Relaxed point defects in Al4SiC4 (P63mc)

Each is one defect in a periodic cell, named by the atoms that it adds and removes. Nearby atoms may have rearranged, and its site needn't be the most stable one. Unless it was free, the lattice is the bulk crystal's, which may come from another functional.

Cr in place of one Al atom (Al55C56CrSi14, charge +2, atomic moments summing to 1 μB), loosely relaxed in r2SCAN:
126
Lattice="-6.5519 -5.6741 0 -8.1899 2.8371 0 -1.638 2.8371 -21.6893" pbc="T T T"
Cr -8.199 -0.921 -19.976
Al -11.485 -0.976 -19.93
Al -13.092 1.886 -19.93
Al -9.824 1.912 -19.921
Al -6.577 1.916 -19.92
Al -3.29 1.895 -19.923
Al -8.173 4.745 -19.924
C -8.192 -2.781 -19.588
C -13.092 0.008 -19.585
C -9.802 -0.034 -19.589
C -6.589 -0.024 -19.591
C -11.464 2.844 -19.583
C -4.927 2.817 -19.582
C -8.205 2.857 -19.581
Si -8.197 -2.82 -17.688
Si -13.108 0.01 -17.717
Si -9.832 0.009 -17.676
Si -6.564 0.014 -17.68
Si -11.478 2.848 -17.714
Si -8.199 2.849 -17.715
Si -4.918 2.836 -17.716
C -14.745 -0.932 -17.134
C -11.46 -0.937 -17.137
C -8.19 -0.93 -17.135
C -13.112 1.904 -17.134
C -9.832 1.899 -17.135
C -6.553 1.9 -17.129
C -3.267 1.903 -17.13
Al -14.739 -0.94 -15.157
Al -11.462 -0.942 -15.158
Al -4.911 -0.941 -15.155
Al -9.827 1.896 -15.157
Al -6.55 1.896 -15.153
Al -3.272 1.897 -15.155
Al -8.186 -0.94 -15.145
C -8.189 -2.832 -14.196
C -13.103 0.001 -14.198
C -9.827 0.002 -14.196
C -6.553 0.001 -14.193
C -3.276 0.003 -14.196
C -8.193 2.839 -14.198
C -4.914 2.84 -14.197
Al -13.109 -1.894 -13.169
Al -9.833 -1.892 -13.167
Al -6.553 -1.893 -13.167
Al -11.471 0.946 -13.169
Al -8.194 0.948 -13.167
Al -4.918 0.945 -13.168
Al -9.831 3.784 -13.169
C -13.103 -1.898 -11.261
C -9.828 -1.898 -11.259
C -6.551 -1.898 -11.259
C -11.465 0.939 -11.261
C -8.189 0.94 -11.259
C -4.913 0.939 -11.26
C -1.637 0.94 -11.261
Al -8.189 -2.841 -10.899
Al -13.103 -0.005 -10.898
Al -9.827 -0.004 -10.899
Al -6.551 -0.004 -10.897
Al -3.275 -0.004 -10.898
Al -8.189 2.833 -10.898
Al -4.914 2.833 -10.897
Al -13.101 -1.896 -9.06
Al -9.825 -1.897 -9.061
Al -6.55 -1.897 -9.062
Al -11.463 0.94 -9.06
Al -8.187 0.941 -9.061
Al -4.911 0.94 -9.057
Al -1.635 0.94 -9.061
C -11.463 -2.84 -8.73
C -8.187 -2.841 -8.731
C -13.102 -0.003 -8.731
C -9.825 -0.004 -8.729
C -6.55 -0.004 -8.731
C -3.273 -0.004 -8.73
C -8.187 2.834 -8.731
Si -11.463 -2.843 -6.869
Si -8.187 -2.844 -6.87
Si -4.91 -2.843 -6.87
Si -9.824 -0.007 -6.868
Si -6.548 -0.008 -6.87
Si -3.274 -0.006 -6.869
Si -8.187 2.831 -6.87
C -13.108 -1.899 -6.27
C -9.828 -1.901 -6.268
C -6.556 -1.902 -6.27
C -11.471 0.936 -6.268
C -8.192 0.939 -6.27
C -4.918 0.938 -6.275
C -1.641 0.937 -6.27
Al -13.114 -1.893 -4.317
Al -9.839 -1.893 -4.316
Al -6.557 -1.901 -4.316
Al -3.279 -1.889 -4.315
Al -8.192 0.938 -4.318
Al -4.922 0.944 -4.325
Al -1.64 0.943 -4.317
C -11.467 -2.837 -3.321
C -8.182 -2.845 -3.294
C -4.925 -2.844 -3.294
C -9.828 0.001 -3.32
C -6.555 0 -3.32
C -3.281 -0.002 -3.32
C -8.192 2.846 -3.299
Al -9.833 -3.791 -2.337
Al -6.549 -3.784 -2.315
Al -11.459 -0.947 -2.335
Al -8.187 -0.939 -2.334
Al -4.917 -0.936 -2.333
Al -1.64 -0.946 -2.332
Al -6.546 1.893 -2.334
C -9.834 -3.789 -0.414
C -11.464 -0.94 -0.414
C -8.191 -0.935 -0.409
C -4.924 -0.932 -0.409
C -1.643 -0.942 -0.412
C -6.55 1.902 -0.414
C -6.554 -3.778 -0.308
Al -11.466 -2.831 -0.077
Al -8.232 -2.812 -0.093
Al -4.882 -2.807 -0.085
Al -9.829 0.006 -0.073
Al -6.56 0.015 -0.071
Al -3.281 -0.006 -0.073
Al -8.195 2.805 -0.073

One Si vacancy (Al56C56Si13), relaxed in r2SCAN:
125
Lattice="6.5519 5.6741 0 1.638 -8.5112 0 1.638 2.8371 -21.6893" pbc="T T T"
Al 3.248 0.152 -21.634
Al 4.755 2.814 -21.638
Al 3.203 -3.897 -19.971
Al 8.256 -0.843 -19.97
Al 4.857 -0.92 -19.871
Al 6.448 1.911 -19.897
Al 8.206 4.734 -19.886
Al 4.909 4.765 -19.885
C 4.834 -2.877 -19.574
C 6.555 0 -19.56
C 8.153 2.809 -19.567
C 6.582 5.751 -19.565
C 3.222 0.127 -19.492
C 4.766 2.866 -19.493
Al 2.939 2.089 -18.916
C 3.041 -5.532 -17.665
Si 4.961 -2.96 -17.726
Si 6.607 0.006 -17.709
Si 8.213 2.782 -17.711
Si 6.661 5.704 -17.719
Si 3.405 -0.1 -17.637
Si 5.057 2.801 -17.637
C 3.23 -4.04 -17.18
C 8.382 -0.754 -17.176
C 4.998 -1.097 -17.116
C 6.65 1.873 -17.105
C 5.009 4.717 -17.102
C 8.275 4.681 -17.092
C 3.672 1.667 -17.007
Al 3.283 -3.852 -15.178
Al 4.937 -0.972 -15.157
Al 8.258 -0.912 -15.179
Al 3.34 1.853 -15.154
Al 6.566 1.874 -15.148
Al 4.948 4.721 -15.149
Al 8.225 4.704 -15.138
C 3.315 -5.696 -14.175
C 4.925 -2.871 -14.203
C 3.305 -0.035 -14.151
C 6.58 -0.015 -14.19
C 4.953 2.834 -14.152
C 8.216 2.809 -14.175
C 6.586 5.684 -14.204
Al 4.939 -4.74 -13.167
Al 3.3 -1.922 -13.162
Al 6.592 -1.893 -13.179
Al 1.663 0.932 -13.164
Al 4.937 0.925 -13.154
Al 8.208 0.938 -13.155
Al 6.57 3.761 -13.158
C 4.923 -4.736 -11.257
C 3.287 -1.903 -11.252
C 6.562 -1.899 -11.269
C 1.648 0.939 -11.255
C 8.198 0.938 -11.251
C 6.564 3.779 -11.252
C 4.924 0.938 -11.249
Al 3.285 -5.681 -10.898
Al 1.648 -2.843 -10.892
Al 4.926 -2.844 -10.9
Al 3.284 -0.01 -10.901
Al 6.561 -0.009 -10.893
Al 4.924 2.832 -10.901
Al 6.561 5.67 -10.896
Al 4.919 -4.734 -9.064
Al 3.284 -1.898 -9.055
Al 1.645 0.942 -9.054
Al 4.918 0.942 -9.058
Al 8.195 0.94 -9.053
Al 6.556 3.78 -9.051
Al 6.556 -1.896 -9.048
C 3.282 -5.677 -8.73
C 1.642 -2.842 -8.729
C 4.92 -2.845 -8.73
C 3.282 -0.005 -8.729
C 6.556 -0.004 -8.732
C 4.917 2.834 -8.73
C 6.557 5.673 -8.729
Si 3.274 -5.673 -6.87
Si 1.635 -2.839 -6.869
Si 4.912 -2.839 -6.869
Si 3.277 0.001 -6.868
Si 6.547 0.001 -6.87
Si 4.91 2.836 -6.869
Si 6.547 5.677 -6.866
C 1.633 -4.733 -6.277
C 4.909 -4.728 -6.26
C 3.274 -1.893 -6.282
C 6.541 -1.886 -6.275
C 1.634 0.95 -6.28
C 4.915 0.95 -6.273
C 6.545 3.783 -6.281
Al 1.615 -4.709 -4.317
Al 4.88 -4.726 -4.292
Al 3.284 -1.898 -4.328
Al 6.524 -1.872 -4.312
Al 1.621 0.979 -4.326
Al 4.899 0.957 -4.309
Al 6.511 3.779 -4.328
C 1.618 -2.84 -3.37
C 3.267 0.021 -3.369
C 6.512 5.694 -3.368
C 3.251 -5.663 -3.309
C 4.883 -2.822 -3.308
C 6.525 0.016 -3.31
C 4.893 2.847 -3.311
Al 1.627 -0.94 -2.437
Al 1.606 -6.601 -2.331
Al 3.219 -3.754 -2.28
Al 6.521 -3.77 -2.333
Al 4.853 -0.914 -2.285
Al 3.251 1.877 -2.284
Al 6.557 1.92 -2.287
C 1.601 -0.923 -0.593
C 1.591 -6.608 -0.409
C 3.213 -3.751 -0.355
C 6.515 -3.764 -0.41
C 4.833 -0.91 -0.361
C 3.246 1.894 -0.362
C 6.559 1.925 -0.366
Al 6.574 5.656 -0.216
Al 3.239 -5.655 -0.035
Al 4.867 -2.818 -0.047
Al 6.496 0.024 -0.046
Al 4.898 2.844 -0.048
